Relaxed structures from a DFT study of these cases:
- acetic acid adsorbed on β-Si3N4(0001) with 6.0 OH and 6.0 NH per nm²
- the reaction OH* + AcOH → OAc* + H2O (AcOH = acetic acid) on β-Si3N4(0001) with 6.0 OH and 6.0 NH per nm²
- the reaction AcOH → OAc* + H* (by O-H scission, opening one of the surface's Si-N bonds; AcOH = acetic acid) on β-Si3N4(0001) with 6.0 OH and 6.0 NH per nm²

They can include metastable forms and reference structures, such as a clean host or a free molecule. Learned potentials proposed many of the starting structures, and made any amorphous part.

A slab (C2H40N60O11Si45), relaxed in r2SCAN+rVV10 with the first 60 atoms held:
158
Lattice="13.1581 0 0 -6.5791 11.3953 0 0 0 27.5" pbc="T T F"
H 10.907 0.976 6
H 6.859 1.361 6
H 1.971 1.461 6
H 4.328 4.775 6
H 0.28 5.159 6
H 8.55 5.26 6
H -2.251 8.573 6
H 6.859 8.958 6
H 1.971 9.058 6
H 4.546 1.866 6.36
H -0.657 2.727 6.36
H 9.268 3.005 6.359
H -2.033 5.664 6.36
H 5.922 6.525 6.36
H 2.69 6.803 6.359
H 4.546 9.463 6.36
H -0.657 10.323 6.36
H -3.89 10.602 6.359
N 8.772 0 7.197
Si 10.487 0.212 7.197
Si 7.731 1.378 7.197
Si 1.52 2.207 7.197
N -0.203 2.392 7.197
N 4.609 2.426 7.197
N 8.752 2.779 7.197
N 2.193 3.798 7.197
Si 3.908 4.011 7.197
Si 1.152 5.177 7.197
Si 8.099 6.006 7.197
N -1.97 6.225 7.197
N 6.376 6.19 7.197
N 2.173 6.577 7.197
N -4.386 7.597 7.197
Si -2.672 7.809 7.197
Si 7.731 8.975 7.197
Si 1.52 9.804 7.197
N -0.203 9.989 7.197
N 4.609 10.023 7.197
N -4.406 10.375 7.197
N 4.386 0 8.649
N 10.985 1.02 8.649
N 1.97 1.372 8.649
N 6.782 1.406 8.649
Si 5.059 1.591 8.649
Si -1.152 2.42 8.649
Si 9.251 3.586 8.649
N -2.193 3.798 8.649
N 4.406 4.818 8.649
N 0.203 5.205 8.649
N 8.549 5.171 8.649
Si -1.52 5.39 8.649
Si 5.427 6.218 8.649
Si 2.672 7.384 8.649
N 4.386 7.597 8.649
N -2.173 8.617 8.649
N 1.97 8.969 8.649
N 6.782 9.003 8.649
Si 5.059 9.188 8.649
Si -1.152 10.017 8.649
Si -3.908 11.183 8.649
Si 10.486 0.202 10.098
Si 7.739 1.39 10.096
Si 1.507 2.211 10.096
N -0.219 2.392 10.1
N 4.614 2.411 10.098
N 8.762 2.792 10.098
N 2.194 3.801 10.12
Si 3.913 3.999 10.099
Si 1.161 5.191 10.101
Si 8.084 6.007 10.098
N -1.965 6.204 10.103
N 6.359 6.201 10.1
N 2.191 6.588 10.1
N -4.386 7.597 10.122
Si -2.663 7.792 10.098
Si 7.739 8.986 10.098
Si 1.504 9.804 10.097
N -0.222 9.991 10.1
N 4.617 10.01 10.104
N -4.393 10.387 10.1
N 2.188 11.393 10.111
N 10.966 1.007 11.545
N 1.971 1.385 11.539
N 6.797 1.431 11.545
N 4.421 4.798 11.549
N 8.521 5.172 11.549
N -2.162 8.589 11.55
N 1.94 8.968 11.546
Si 5.079 1.589 11.56
Si -1.162 2.395 11.567
Si 9.247 3.599 11.563
N 0.223 5.227 11.553
Si -1.497 5.375 11.566
Si 5.413 6.213 11.562
Si 2.666 7.401 11.565
N 6.8 9.025 11.557
Si 5.076 9.201 11.577
Si -1.161 9.999 11.564
Si -3.907 11.207 11.555
N 10.965 3.793 11.66
N 4.388 7.608 11.672
N -2.188 11.393 11.662
N -0.139 2.389 12.928
Si 10.462 0.242 13.021
Si 7.728 1.356 13.011
Si 1.544 2.22 13.006
N 4.574 2.446 12.968
N 8.752 2.735 12.971
Si 3.898 4.024 13.016
Si 1.147 5.146 13.026
Si 8.118 6.014 13.012
N -2.009 6.235 12.971
N 6.416 6.227 12.966
N 2.181 6.523 12.966
Si -2.679 7.81 13.014
Si 7.748 8.955 13.001
Si 1.537 9.811 13.011
N -0.171 10.006 12.974
N 4.586 10.072 12.982
N -4.391 10.336 12.971
N -4.379 7.594 13.141
N 2.181 11.39 13.112
N 2.205 3.798 13.153
H 4.099 1.826 13.624
H 9.518 2.649 13.64
H -2.461 5.613 13.64
H 2.948 6.439 13.632
H 6.098 6.923 13.638
H -3.603 10.22 13.61
H -0.467 10.731 13.628
H 4.173 9.451 13.676
H -0.593 2.736 13.764
H 1.917 0.42 14.157
H 6.017 1.953 14.231
H 8.448 4.235 14.237
H 5.285 5.189 14.242
H 1.875 8.033 14.238
H -1.319 9.007 14.24
O 10.851 1.173 14.297
O 6.745 1.316 14.315
O 2.076 1.371 14.303
O 4.366 4.885 14.323
O 0.193 5.141 14.346
O 8.629 5.186 14.323
H -0.539 5.771 14.267
O -2.233 8.685 14.32
O 2.062 8.983 14.317
O 6.816 8.918 14.359
H 6.184 9.658 14.43
H 11.544 0.839 14.901
O 6.097 11.252 15.704
H -5.51 9.6 15.854
O -5.227 10.28 16.509
C -6.094 11.282 16.455
H 1.605 1.608 16.857
C 0.824 1.024 17.352
H -0.047 1.655 17.502
H 1.22 0.665 18.299

A slab (C2H40N60O11Si45), relaxed in r2SCAN+rVV10 with the first 60 atoms held:
158
Lattice="13.1581 0 0 -6.5791 11.3953 0 0 0 27.5" pbc="T T F"
H 10.907 0.976 6
H 6.859 1.361 6
H 1.971 1.461 6
H 4.328 4.775 6
H 0.28 5.159 6
H 8.55 5.26 6
H -2.251 8.573 6
H 6.859 8.958 6
H 1.971 9.058 6
H 4.546 1.866 6.36
H -0.657 2.727 6.36
H 9.268 3.005 6.359
H -2.033 5.664 6.36
H 5.922 6.525 6.36
H 2.69 6.803 6.359
H 4.546 9.463 6.36
H -0.657 10.323 6.36
H -3.89 10.602 6.359
N 8.772 0 7.197
Si 10.487 0.212 7.197
Si 7.731 1.378 7.197
Si 1.52 2.207 7.197
N -0.203 2.392 7.197
N 4.609 2.426 7.197
N 8.752 2.779 7.197
N 2.193 3.798 7.197
Si 3.908 4.011 7.197
Si 1.152 5.177 7.197
Si 8.099 6.006 7.197
N -1.97 6.225 7.197
N 6.376 6.19 7.197
N 2.173 6.577 7.197
N -4.386 7.597 7.197
Si -2.672 7.809 7.197
Si 7.731 8.975 7.197
Si 1.52 9.804 7.197
N -0.203 9.989 7.197
N 4.609 10.023 7.197
N -4.406 10.375 7.197
N 4.386 0 8.649
N 10.985 1.02 8.649
N 1.97 1.372 8.649
N 6.782 1.406 8.649
Si 5.059 1.591 8.649
Si -1.152 2.42 8.649
Si 9.251 3.586 8.649
N -2.193 3.798 8.649
N 4.406 4.818 8.649
N 0.203 5.205 8.649
N 8.549 5.171 8.649
Si -1.52 5.39 8.649
Si 5.427 6.218 8.649
Si 2.672 7.384 8.649
N 4.386 7.597 8.649
N -2.173 8.617 8.649
N 1.97 8.969 8.649
N 6.782 9.003 8.649
Si 5.059 9.188 8.649
Si -1.152 10.017 8.649
Si -3.908 11.183 8.649
N 8.771 0 10.124
Si 10.493 0.196 10.098
Si 7.739 1.391 10.099
Si 1.507 2.209 10.101
N -0.219 2.393 10.096
N 4.617 2.41 10.101
N 8.763 2.79 10.096
N 2.195 3.799 10.118
Si 3.915 3.997 10.1
Si 1.164 5.191 10.097
Si 8.081 6.01 10.097
N -1.966 6.209 10.095
N 6.355 6.196 10.102
N 2.188 6.593 10.102
N -4.387 7.598 10.12
Si -2.667 7.796 10.1
Si 7.739 8.99 10.101
Si 1.503 9.805 10.1
N -0.221 9.991 10.099
N 4.615 10.003 10.102
N -4.396 10.39 10.1
N 10.995 0.99 11.55
Si 9.251 3.611 11.549
N 0.223 5.229 11.545
N 8.518 5.174 11.547
N 4.386 0 11.629
N 1.941 1.379 11.558
N 6.802 1.436 11.559
Si 5.076 1.582 11.562
Si -1.168 2.403 11.554
N -2.19 3.796 11.636
N 4.417 4.786 11.556
Si -1.497 5.38 11.55
Si 5.412 6.201 11.567
Si 2.663 7.409 11.568
N -2.161 8.583 11.557
N 1.937 8.98 11.558
N 6.806 9.027 11.558
Si 5.084 9.183 11.568
Si -1.171 10 11.56
Si -3.913 11.203 11.565
N 4.386 7.597 11.666
Si 10.473 0.222 13.021
Si 7.753 1.379 13.011
Si 1.519 2.221 13.023
N -0.182 2.432 12.96
N 4.568 2.427 12.98
N 8.79 2.738 12.955
Si 3.888 4.007 13.022
Si 1.151 5.16 13.015
Si 8.115 6.014 13.017
N -2.021 6.215 12.953
N 6.411 6.216 12.972
N 2.175 6.537 12.973
Si -2.681 7.796 13.021
Si 7.751 8.964 13.023
Si 1.519 9.825 13.024
N -0.18 10.032 12.967
N 4.567 10.04 12.973
N -4.381 10.332 12.971
N 2.189 3.8 13.141
N 8.77 0.007 13.166
N -4.382 7.591 13.151
H 4.13 1.784 13.645
H 9.562 2.649 13.614
H -0.488 3.146 13.62
H -2.48 5.592 13.617
H 2.946 6.441 13.634
H 6.11 6.934 13.631
H 4.104 9.419 13.635
H -0.568 10.691 13.646
H -3.632 10.335 13.671
H 5.991 1.997 14.134
H 11.852 1.405 14.238
H 8.446 4.227 14.239
H 5.266 5.191 14.243
H -0.563 5.76 14.237
H 1.852 8.042 14.25
H -1.299 8.958 14.25
H 1.921 0.464 14.291
O 10.937 1.09 14.322
O 6.789 1.463 14.336
O 4.351 4.876 14.324
O 0.167 5.124 14.317
O 8.633 5.176 14.319
O 6.768 8.929 14.328
O 2.035 8.992 14.33
H 6.042 9.568 14.253
O 1.987 1.427 14.36
O -2.182 8.574 14.358
O -2.221 11.352 14.839
H 6.299 0.642 15.814
C -1.967 11.241 16.031
O 5.77 0.239 16.545
H -3.186 9.652 16.67
C -2.918 10.652 17.016
H -3.828 11.254 17.016
H -2.499 10.61 18.017

A slab (C2H40N60O11Si45), relaxed in r2SCAN+rVV10 with the first 60 atoms held:
158
Lattice="13.1581 0 0 -6.5791 11.3953 0 0 0 27.5" pbc="T T F"
H 10.907 0.976 6
H 6.859 1.361 6
H 1.971 1.461 6
H 4.328 4.775 6
H 0.28 5.159 6
H 8.55 5.26 6
H -2.251 8.573 6
H 6.859 8.958 6
H 1.971 9.058 6
H 4.546 1.866 6.36
H -0.657 2.727 6.36
H 9.268 3.005 6.359
H -2.033 5.664 6.36
H 5.922 6.525 6.36
H 2.69 6.803 6.359
H 4.546 9.463 6.36
H -0.657 10.323 6.36
H -3.89 10.602 6.359
N 8.772 0 7.197
Si 10.487 0.212 7.197
Si 7.731 1.378 7.197
Si 1.52 2.207 7.197
N -0.203 2.392 7.197
N 4.609 2.426 7.197
N 8.752 2.779 7.197
N 2.193 3.798 7.197
Si 3.908 4.011 7.197
Si 1.152 5.177 7.197
Si 8.099 6.006 7.197
N -1.97 6.225 7.197
N 6.376 6.19 7.197
N 2.173 6.577 7.197
N -4.386 7.597 7.197
Si -2.672 7.809 7.197
Si 7.731 8.975 7.197
Si 1.52 9.804 7.197
N -0.203 9.989 7.197
N 4.609 10.023 7.197
N -4.406 10.375 7.197
N 4.386 0 8.649
N 10.985 1.02 8.649
N 1.97 1.372 8.649
N 6.782 1.406 8.649
Si 5.059 1.591 8.649
Si -1.152 2.42 8.649
Si 9.251 3.586 8.649
N -2.193 3.798 8.649
N 4.406 4.818 8.649
N 0.203 5.205 8.649
N 8.549 5.171 8.649
Si -1.52 5.39 8.649
Si 5.427 6.218 8.649
Si 2.672 7.384 8.649
N 4.386 7.597 8.649
N -2.173 8.617 8.649
N 1.97 8.969 8.649
N 6.782 9.003 8.649
Si 5.059 9.188 8.649
Si -1.152 10.017 8.649
Si -3.908 11.183 8.649
N 8.773 0.003 10.115
Si 10.492 0.198 10.097
Si 7.738 1.39 10.1
Si 1.506 2.212 10.096
N -0.22 2.398 10.099
N 4.614 2.407 10.101
N 8.761 2.792 10.098
N 2.194 3.8 10.122
Si 3.915 3.995 10.098
Si 1.161 5.191 10.098
Si 8.083 6.007 10.098
N -1.965 6.211 10.099
N 6.358 6.192 10.1
N 2.187 6.591 10.1
N 8.769 7.596 10.117
Si -2.67 7.799 10.105
Si 7.737 8.985 10.097
Si 1.51 9.807 10.097
N -0.22 9.991 10.104
N 4.618 10.007 10.099
N -4.402 10.391 10.099
N 10.998 0.993 11.548
N 4.415 4.793 11.55
N 0.219 5.225 11.549
N 8.52 5.174 11.55
N 1.992 8.992 11.537
N 6.797 9.014 11.547
N 1.943 1.384 11.555
N 6.798 1.417 11.553
Si 5.079 1.576 11.561
Si -1.172 2.407 11.556
Si 9.239 3.602 11.562
Si -1.504 5.385 11.559
Si 5.418 6.202 11.565
Si 2.672 7.41 11.559
N -2.19 8.596 11.565
Si 5.078 9.183 11.562
Si -1.165 9.993 11.57
Si -3.918 11.201 11.559
N 10.961 3.798 11.655
N 4.392 7.594 11.665
N -2.202 11.39 11.656
N -0.143 9.974 12.926
Si 10.471 0.222 13.015
Si 7.721 1.344 13.026
Si 1.523 2.238 13.001
N -0.176 2.432 12.964
N 4.568 2.448 12.957
N 8.753 2.724 12.962
Si 3.891 4.021 13.014
Si 1.149 5.171 13.016
Si 8.118 6.015 13.018
N -2.018 6.233 12.962
N 6.413 6.212 12.973
N 2.178 6.54 12.963
Si -2.68 7.811 13.039
Si 7.726 8.954 13.014
Si 1.537 9.812 13.008
N 4.577 10.043 12.973
N -4.437 10.346 12.959
N 2.198 11.392 13.145
N 2.19 3.806 13.155
N -4.388 7.599 13.152
H 9.522 2.634 13.626
H -0.482 3.151 13.621
H -2.469 5.609 13.631
H 2.939 6.463 13.637
H 6.108 6.928 13.633
H 4.104 9.422 13.63
H 4.193 1.816 13.658
H -3.751 10.395 13.709
H -0.645 9.895 13.803
H 11.845 1.414 14.231
H 8.455 4.226 14.227
H 5.266 5.192 14.247
H 6.018 9.552 14.238
H 1.787 0.462 14.305
O 10.933 1.092 14.318
H 6.09 2.042 14.322
O 4.351 4.878 14.325
O 0.172 5.136 14.322
O 8.638 5.176 14.318
H -0.547 5.785 14.252
H 1.824 8.049 14.271
O 6.748 8.916 14.322
O 2.043 8.992 14.329
O 1.989 1.412 14.351
O 6.784 1.369 14.362
O -2.078 8.54 14.359
H -2.585 9.131 14.949
H 3.16 1.481 15.637
O -3.109 10.626 15.623
C 4.228 0.026 16.171
O 3.984 1.328 16.165
H 6.325 0.056 16.301
H -1.011 9.966 16.947
C -1.094 11.046 16.872
H 5.513 0.11 17.859

A slab (C2H40N60O11Si45), relaxed in r2SCAN+rVV10 with the first 60 atoms held:
158
Lattice="13.1581 0 0 -6.5791 11.3953 0 0 0 27.5" pbc="T T F"
H 10.907 0.976 6
H 6.859 1.361 6
H 1.971 1.461 6
H 4.328 4.775 6
H 0.28 5.159 6
H 8.55 5.26 6
H -2.251 8.573 6
H 6.859 8.958 6
H 1.971 9.058 6
H 4.546 1.866 6.36
H -0.657 2.727 6.36
H 9.268 3.005 6.359
H -2.033 5.664 6.36
H 5.922 6.525 6.36
H 2.69 6.803 6.359
H 4.546 9.463 6.36
H -0.657 10.323 6.36
H -3.89 10.602 6.359
N 8.772 0 7.197
Si 10.487 0.212 7.197
Si 7.731 1.378 7.197
Si 1.52 2.207 7.197
N -0.203 2.392 7.197
N 4.609 2.426 7.197
N 8.752 2.779 7.197
N 2.193 3.798 7.197
Si 3.908 4.011 7.197
Si 1.152 5.177 7.197
Si 8.099 6.006 7.197
N -1.97 6.225 7.197
N 6.376 6.19 7.197
N 2.173 6.577 7.197
N -4.386 7.597 7.197
Si -2.672 7.809 7.197
Si 7.731 8.975 7.197
Si 1.52 9.804 7.197
N -0.203 9.989 7.197
N 4.609 10.023 7.197
N -4.406 10.375 7.197
N 4.386 0 8.649
N 10.985 1.02 8.649
N 1.97 1.372 8.649
N 6.782 1.406 8.649
Si 5.059 1.591 8.649
Si -1.152 2.42 8.649
Si 9.251 3.586 8.649
N -2.193 3.798 8.649
N 4.406 4.818 8.649
N 0.203 5.205 8.649
N 8.549 5.171 8.649
Si -1.52 5.39 8.649
Si 5.427 6.218 8.649
Si 2.672 7.384 8.649
N 4.386 7.597 8.649
N -2.173 8.617 8.649
N 1.97 8.969 8.649
N 6.782 9.003 8.649
Si 5.059 9.188 8.649
Si -1.152 10.017 8.649
Si -3.908 11.183 8.649
N 8.769 0 10.12
Si 10.49 0.199 10.096
Si 7.738 1.39 10.099
Si 1.506 2.21 10.098
N -0.22 2.398 10.1
N 4.608 2.406 10.1
N 8.763 2.791 10.098
N 2.193 3.799 10.123
Si 3.914 3.998 10.098
Si 1.162 5.193 10.098
Si 8.085 6.008 10.096
N -1.963 6.208 10.1
N 6.359 6.193 10.098
N 2.189 6.592 10.102
N -4.382 7.594 10.111
Si -2.664 7.796 10.097
Si 7.74 8.981 10.098
Si 1.503 9.806 10.101
N -0.222 9.998 10.1
N 4.617 10.01 10.1
N -4.399 10.389 10.103
N 10.973 1.015 11.54
N 6.793 1.43 11.549
N 4.419 4.794 11.549
N 8.521 5.172 11.545
N -2.158 8.592 11.546
N 6.803 8.994 11.545
N 1.942 1.377 11.556
Si 5.071 1.582 11.562
Si -1.173 2.409 11.556
Si 9.243 3.605 11.56
N 0.222 5.229 11.55
Si -1.499 5.391 11.564
Si 5.417 6.209 11.563
Si 2.672 7.412 11.566
N 1.941 8.975 11.553
Si 5.086 9.192 11.567
Si -1.163 10.004 11.565
Si -3.927 11.191 11.576
N -2.194 3.804 11.662
N 4.391 7.6 11.659
N -2.203 11.391 11.672
N 4.579 10.081 12.928
Si 10.463 0.227 13.007
Si 7.725 1.364 13.017
Si 1.529 2.232 13.001
N -0.176 2.425 12.971
N 4.556 2.442 12.966
N 8.753 2.739 12.968
Si 3.891 4.024 13.012
Si 1.155 5.17 13.015
Si 8.119 6.015 13.011
N -2.002 6.245 12.974
N 6.413 6.214 12.971
N 2.185 6.538 12.971
Si -2.686 7.822 13.011
Si 7.717 8.94 13.021
Si 1.548 9.816 13.026
N -0.161 10.023 12.965
N -4.437 10.332 12.982
N 2.191 3.806 13.141
N -4.376 7.589 13.113
N 8.766 0.011 13.153
H 4.112 1.819 13.637
H 9.528 2.637 13.624
H -0.47 3.165 13.61
H -2.482 5.626 13.628
H 2.95 6.458 13.64
H 6.104 6.918 13.641
H -0.473 10.727 13.633
H -3.693 10.285 13.676
H 4.51 9.515 13.765
H 11.836 1.448 14.161
H 6.022 1.982 14.244
H 8.458 4.234 14.231
H 5.267 5.198 14.239
H -0.562 5.749 14.241
H -1.316 9 14.244
O 10.932 1.112 14.304
O 6.745 1.339 14.323
O 4.352 4.88 14.322
O 0.175 5.12 14.32
O 8.645 5.184 14.315
H 1.849 8.045 14.272
O -2.233 8.69 14.317
O 6.716 8.81 14.297
O 2.031 8.994 14.347
H 1.706 0.525 14.424
O 2.029 1.442 14.358
H 6.657 9.576 14.902
O -6.223 11.05 15.709
H 1.023 1.822 15.856
C -0.145 0.479 16.461
O 0.295 1.729 16.514
H 10.965 0.601 16.874
C 11.86 0.211 17.363
H 5.165 10.537 17.513
H 11.982 0.732 18.311

A slab (C2H40N60O11Si45), relaxed in r2SCAN+rVV10 with the first 60 atoms held:
158
Lattice="13.1581 0 0 -6.5791 11.3953 0 0 0 27.5" pbc="T T F"
H 10.907 0.976 6
H 6.859 1.361 6
H 1.971 1.461 6
H 4.328 4.775 6
H 0.28 5.159 6
H 8.55 5.26 6
H -2.251 8.573 6
H 6.859 8.958 6
H 1.971 9.058 6
H 4.546 1.866 6.36
H -0.657 2.727 6.36
H 9.268 3.005 6.359
H -2.033 5.664 6.36
H 5.922 6.525 6.36
H 2.69 6.803 6.359
H 4.546 9.463 6.36
H -0.657 10.323 6.36
H -3.89 10.602 6.359
N 8.772 0 7.197
Si 10.487 0.212 7.197
Si 7.731 1.378 7.197
Si 1.52 2.207 7.197
N -0.203 2.392 7.197
N 4.609 2.426 7.197
N 8.752 2.779 7.197
N 2.193 3.798 7.197
Si 3.908 4.011 7.197
Si 1.152 5.177 7.197
Si 8.099 6.006 7.197
N -1.97 6.225 7.197
N 6.376 6.19 7.197
N 2.173 6.577 7.197
N -4.386 7.597 7.197
Si -2.672 7.809 7.197
Si 7.731 8.975 7.197
Si 1.52 9.804 7.197
N -0.203 9.989 7.197
N 4.609 10.023 7.197
N -4.406 10.375 7.197
N 4.386 0 8.649
N 10.985 1.02 8.649
N 1.97 1.372 8.649
N 6.782 1.406 8.649
Si 5.059 1.591 8.649
Si -1.152 2.42 8.649
Si 9.251 3.586 8.649
N -2.193 3.798 8.649
N 4.406 4.818 8.649
N 0.203 5.205 8.649
N 8.549 5.171 8.649
Si -1.52 5.39 8.649
Si 5.427 6.218 8.649
Si 2.672 7.384 8.649
N 4.386 7.597 8.649
N -2.173 8.617 8.649
N 1.97 8.969 8.649
N 6.782 9.003 8.649
Si 5.059 9.188 8.649
Si -1.152 10.017 8.649
Si -3.908 11.183 8.649
Si 10.492 0.198 10.096
Si 7.739 1.387 10.102
Si 1.504 2.209 10.098
N -0.221 2.401 10.098
N 4.616 2.411 10.1
N 8.762 2.792 10.103
N 2.191 3.797 10.124
Si 3.912 3.998 10.097
Si 1.159 5.189 10.099
Si 8.083 6.008 10.098
N -1.968 6.207 10.1
N 6.358 6.198 10.1
N 2.185 6.589 10.099
N -4.387 7.598 10.121
Si -2.666 7.797 10.098
Si 7.741 8.99 10.099
Si 1.506 9.806 10.096
N -0.22 9.992 10.099
N 4.616 10.007 10.1
N -4.391 10.39 10.103
N 2.195 11.394 10.111
N 10.999 0.997 11.543
N 4.395 4.813 11.541
N -2.164 8.593 11.55
N 1.945 8.971 11.544
N 1.939 1.373 11.553
N 6.804 1.412 11.555
Si 5.085 1.593 11.568
Si -1.169 2.41 11.558
Si 9.232 3.603 11.57
N 0.216 5.227 11.551
N 8.517 5.177 11.552
Si -1.506 5.385 11.564
Si 5.41 6.208 11.56
Si 2.665 7.403 11.561
N 6.803 9.032 11.552
Si 5.081 9.189 11.564
Si -1.16 10.003 11.564
Si -3.904 11.204 11.565
N 4.392 0.001 11.66
N 10.955 3.799 11.666
N 4.386 7.603 11.663
N 4.577 2.476 12.93
Si 10.472 0.225 13.007
Si 7.721 1.354 13.033
Si 1.535 2.227 13.006
N -0.168 2.434 12.959
N 8.738 2.742 12.987
Si 3.892 4.024 13.007
Si 1.147 5.163 13.02
Si 8.111 6.023 13.016
N -2.017 6.243 12.97
N 6.407 6.224 12.968
N 2.176 6.535 12.968
Si -2.688 7.821 13.016
Si 7.733 8.966 13.02
Si 1.542 9.817 13.008
N -0.164 10.006 12.971
N 4.578 10.045 12.973
N -4.394 10.344 12.983
N -4.388 7.604 13.146
N 2.203 11.394 13.106
N 2.19 3.804 13.161
H 9.516 2.638 13.639
H -0.475 3.145 13.621
H -2.484 5.623 13.632
H 2.947 6.441 13.629
H 6.101 6.941 13.626
H 4.098 9.427 13.628
H -3.609 10.226 13.626
H -0.459 10.724 13.634
H 4.44 1.926 13.776
H 1.873 0.41 14.2
H 11.839 1.412 14.236
H 8.45 4.237 14.223
H 5.264 5.202 14.228
H -0.562 5.765 14.249
H 1.875 8.046 14.249
H -1.316 9.01 14.237
H 6.014 9.56 14.23
O 10.923 1.1 14.31
O 1.979 1.372 14.337
O 4.342 4.905 14.313
O 0.167 5.128 14.324
O 8.629 5.189 14.32
O -2.23 8.691 14.318
O 6.749 8.931 14.322
O 2.077 8.993 14.313
O 6.813 1.178 14.356
H 6.218 1.796 14.81
H 2.493 2.153 15.808
O 4.789 2.15 15.785
O 2.781 2.746 16.545
C 4.101 2.817 16.543
H 4.371 4.792 17.215
C 4.64 3.785 17.54
H 5.72 3.697 17.605
H 4.179 3.622 18.514

A slab (C2H40N60O11Si45), relaxed in r2SCAN+rVV10 with the first 60 atoms held:
158
Lattice="13.1581 0 0 -6.5791 11.3953 0 0 0 27.5" pbc="T T F"
H 10.907 0.976 6
H 6.859 1.361 6
H 1.971 1.461 6
H 4.328 4.775 6
H 0.28 5.159 6
H 8.55 5.26 6
H -2.251 8.573 6
H 6.859 8.958 6
H 1.971 9.058 6
H 4.546 1.866 6.36
H -0.657 2.727 6.36
H 9.268 3.005 6.359
H -2.033 5.664 6.36
H 5.922 6.525 6.36
H 2.69 6.803 6.359
H 4.546 9.463 6.36
H -0.657 10.323 6.36
H -3.89 10.602 6.359
N 8.772 0 7.197
Si 10.487 0.212 7.197
Si 7.731 1.378 7.197
Si 1.52 2.207 7.197
N -0.203 2.392 7.197
N 4.609 2.426 7.197
N 8.752 2.779 7.197
N 2.193 3.798 7.197
Si 3.908 4.011 7.197
Si 1.152 5.177 7.197
Si 8.099 6.006 7.197
N -1.97 6.225 7.197
N 6.376 6.19 7.197
N 2.173 6.577 7.197
N -4.386 7.597 7.197
Si -2.672 7.809 7.197
Si 7.731 8.975 7.197
Si 1.52 9.804 7.197
N -0.203 9.989 7.197
N 4.609 10.023 7.197
N -4.406 10.375 7.197
N 4.386 0 8.649
N 10.985 1.02 8.649
N 1.97 1.372 8.649
N 6.782 1.406 8.649
Si 5.059 1.591 8.649
Si -1.152 2.42 8.649
Si 9.251 3.586 8.649
N -2.193 3.798 8.649
N 4.406 4.818 8.649
N 0.203 5.205 8.649
N 8.549 5.171 8.649
Si -1.52 5.39 8.649
Si 5.427 6.218 8.649
Si 2.672 7.384 8.649
N 4.386 7.597 8.649
N -2.173 8.617 8.649
N 1.97 8.969 8.649
N 6.782 9.003 8.649
Si 5.059 9.188 8.649
Si -1.152 10.017 8.649
Si -3.908 11.183 8.649
Si 10.492 0.195 10.097
Si 7.738 1.389 10.101
Si 1.505 2.21 10.1
N -0.22 2.397 10.095
N 4.617 2.41 10.101
N 8.761 2.792 10.096
N 2.194 3.799 10.12
Si 3.915 3.996 10.101
Si 1.164 5.19 10.097
Si 8.081 6.009 10.098
N -1.965 6.21 10.096
N 6.355 6.195 10.102
N 2.188 6.591 10.101
N -4.386 7.598 10.124
Si -2.665 7.797 10.099
Si 7.74 8.99 10.1
Si 1.504 9.805 10.1
N -0.221 9.991 10.101
N 4.616 10.003 10.103
N -4.395 10.39 10.099
N 2.193 11.394 10.118
N 10.998 0.99 11.545
Si -1.172 2.406 11.55
N 0.222 5.23 11.547
N 8.518 5.177 11.55
N 4.385 0.001 11.632
N 1.933 1.378 11.557
N 6.803 1.427 11.558
Si 5.08 1.586 11.566
Si 9.243 3.608 11.554
N 10.961 3.798 11.636
N 4.414 4.786 11.558
Si -1.498 5.378 11.55
Si 5.411 6.198 11.568
Si 2.663 7.406 11.567
N -2.158 8.586 11.559
N 1.936 8.974 11.555
N 6.807 9.026 11.558
Si 5.084 9.182 11.567
Si -1.167 10.007 11.563
Si -3.912 11.209 11.559
N 4.386 7.596 11.665
Si 10.474 0.22 13.014
Si 7.744 1.371 13.022
Si 1.512 2.223 13.021
N -0.186 2.447 12.952
N 4.56 2.427 12.971
N 8.776 2.739 12.96
Si 3.888 3.999 13.024
Si 1.15 5.159 13.018
Si 8.113 6.013 13.021
N -2.02 6.216 12.957
N 6.411 6.219 12.973
N 2.177 6.534 12.972
Si -2.683 7.792 13.01
Si 7.748 8.964 13.023
Si 1.526 9.823 13.021
N -0.182 10.024 12.981
N 4.572 10.038 12.973
N -4.381 10.334 12.967
N 8.777 0.002 13.137
N 2.187 3.797 13.153
N -4.379 7.595 13.165
H 9.548 2.647 13.62
H -0.497 3.154 13.616
H -2.485 5.591 13.615
H 2.949 6.436 13.631
H 6.104 6.93 13.636
H 4.102 9.419 13.633
H -3.613 10.333 13.641
H -0.517 10.724 13.648
H 4.192 1.778 13.674
H -1.273 9.013 14.143
H 1.814 0.436 14.232
H 11.851 1.407 14.233
H 8.449 4.227 14.24
H -0.561 5.766 14.24
H 1.863 8.038 14.243
H 6.035 9.567 14.246
O 10.936 1.09 14.315
H 6.027 1.887 14.317
O 4.35 4.868 14.329
O 0.167 5.129 14.32
H 5.267 5.176 14.253
O 8.635 5.178 14.322
O -2.137 8.591 14.336
O 6.768 8.935 14.329
O 2.048 8.988 14.323
O 1.93 1.392 14.354
O 6.831 1.352 14.363
O 4.378 0.07 14.873
H -2.667 9.428 15.787
C -2.556 11.29 16.029
O -2.833 10.083 16.507
H 4.076 1.947 16.586
C 3.841 0.984 17.03
H 2.808 0.983 17.378
H 4.478 0.796 17.896
